Relaxed point defects in TcPt4 (R-3m)

Each is one defect in a periodic cell, named by the atoms that it adds and removes. Nearby atoms may have rearranged, and its site needn't be the most stable one. Unless it was free, the lattice is the bulk crystal's, which may come from another functional.

One interstitial C atom (CPt72Tc18, net moment 2.5 μB), relaxed in r2SCAN with the lattice free:
91
Lattice="8.3511 0 0 -20.8777 -7.2118 0.003 20.8777 -0.7918 -22.6222" pbc="T T T"
Tc 5.549 -6.39 -21.592
Tc 11.157 -6.39 -21.592
Tc 8.353 -6.285 -21.567
Tc 12.528 -4.024 -21.593
Tc 15.323 -3.992 -21.59
Tc 18.085 -3.992 -21.59
Tc 19.385 -1.652 -21.567
Tc 22.374 -1.652 -21.567
Tc 25.055 -1.607 -21.592
Pt 1.399 -7.193 -19.394
Pt 4.177 -7.194 -19.391
Pt 6.956 -7.193 -19.394
Pt 8.353 -4.788 -19.37
Pt 11.14 -4.796 -19.392
Pt 13.917 -4.796 -19.392
Pt 15.316 -2.392 -19.373
Pt 18.092 -2.392 -19.373
Pt 20.879 -2.397 -19.396
Pt 4.177 -5.594 -17.053
Pt 15.312 -0.787 -17.051
Pt 18.096 -0.787 -17.051
Pt 20.879 -0.786 -17.053
Pt 1.393 -5.594 -17.048
Pt 6.962 -5.594 -17.048
Pt 8.353 -3.19 -17.022
Pt 11.136 -3.189 -17.049
Pt 13.921 -3.189 -17.049
Pt -2.782 -6.4 -14.747
Pt 0.002 -6.4 -14.742
Pt 2.785 -6.4 -14.747
Pt 4.177 -3.996 -14.748
Pt 6.957 -3.997 -14.737
Pt 9.749 -3.997 -14.737
Pt 11.138 -1.591 -14.745
Pt 13.919 -1.591 -14.745
Pt 16.704 -1.589 -14.738
Pt -6.956 -7.207 -12.455
Pt -4.174 -7.207 -12.455
Pt -1.391 -7.207 -12.455
Pt 0.002 -4.803 -12.454
Pt 2.786 -4.803 -12.456
Pt 5.568 -4.803 -12.456
Pt 6.96 -2.398 -12.454
Pt 9.746 -2.398 -12.454
Pt 12.528 -2.399 -12.455
Pt -4.174 -5.611 -10.175
Pt -1.391 -5.612 -10.176
Pt 1.395 -5.612 -10.176
Pt 2.786 -3.206 -10.174
Pt 5.568 -3.206 -10.174
Pt 8.353 -3.207 -10.176
Pt 9.746 -0.803 -10.175
Pt 12.528 -0.803 -10.175
Pt 15.311 -0.803 -10.175
Pt -8.349 -6.421 -7.892
Pt -5.564 -6.419 -7.885
Pt -2.783 -6.419 -7.885
Pt -1.394 -4.013 -7.893
Pt 1.397 -4.013 -7.893
Pt 4.177 -4.014 -7.882
Pt 5.569 -1.61 -7.883
Pt 8.353 -1.61 -7.888
Pt 11.136 -1.61 -7.883
Pt -12.525 -7.224 -5.577
Pt -9.742 -7.223 -5.579
Pt -6.957 -7.223 -5.579
Pt -5.566 -4.821 -5.58
Pt -2.781 -4.821 -5.58
Pt 0.002 -4.82 -5.608
Pt 1.393 -2.416 -5.582
Pt 4.177 -2.416 -5.577
Pt 6.962 -2.416 -5.582
Pt -9.737 -5.618 -3.257
Pt -6.961 -5.618 -3.257
Pt 0.002 -3.222 -3.26
Pt -12.525 -5.613 -3.234
Pt -5.562 -3.214 -3.238
Pt -2.785 -3.214 -3.238
Pt 1.399 -0.816 -3.236
Pt 4.177 -0.816 -3.239
Pt 6.956 -0.816 -3.236
Tc -14.019 -6.358 -1.062
Tc -11.031 -6.358 -1.062
Tc 0.002 -1.725 -1.063
Tc -16.7 -6.403 -1.038
Tc -9.73 -4.018 -1.04
Tc -6.968 -4.018 -1.04
Tc -4.174 -3.986 -1.037
Tc -2.802 -1.62 -1.038
Tc 2.806 -1.62 -1.038
C 0.002 -0.003 -0.005
